Relaxed structures from a DFT study of these cases:
- bulk tetragonal (P4mm) PbTiO3; stress-free
- bulk fcc Pt; stress-free
- a shorted capacitor of tetragonal (P4mm) PbTiO3 (001) between Pt(001) electrodes; 9 cation planes thick, ending in TiO2, fcc Pt strained to fit the film, abrupt single-domain model

They can include metastable forms, forms that only their symmetry keeps from distorting, and reference structures, such as a clean host or a free molecule. Many lattices were held, and may come from another functional. Learned potentials proposed many of the starting structures, and made any amorphous part.

A periodic stack of film and electrode (14 O, 4 Pb, 10 Pt and 5 Ti atoms), relaxed in r2SCAN+rVV10 with its third lattice vector free:
33
Lattice="3.8785 0 0 0 3.8785 0 0 0 28.7746" pbc="T T T"
O 1.939 0 1.651
O 0 1.939 1.651
Ti 1.939 1.939 1.924
O 1.939 1.939 3.728
Pb 0 0 4.072
O 1.939 0 5.747
O 0 1.939 5.747
Ti 1.939 1.939 6.018
O 1.939 1.939 7.823
Pb 0 0 8.165
O 1.939 0 9.837
O 0 1.939 9.837
Ti 1.939 1.939 10.112
O 1.939 1.939 11.921
Pb 0 0 12.23
O 1.939 0 13.822
O 0 1.939 13.822
Ti 1.939 1.939 14.156
Pt 1.939 0 16.189
Pt 0 1.939 16.189
Pt 1.939 1.939 18.217
Pt 0 0 18.257
Pt 1.939 0 20.25
Pt 0 1.939 20.25
Pt 0 0 22.254
Pt 1.939 1.939 22.276
Pt 1.939 0 24.316
Pt 0 1.939 24.316
O 1.939 0 26.4
O 0 1.939 26.4
Ti 1.939 1.939 26.616
O 1.939 1.939 28.416
Pb 0 0 28.743
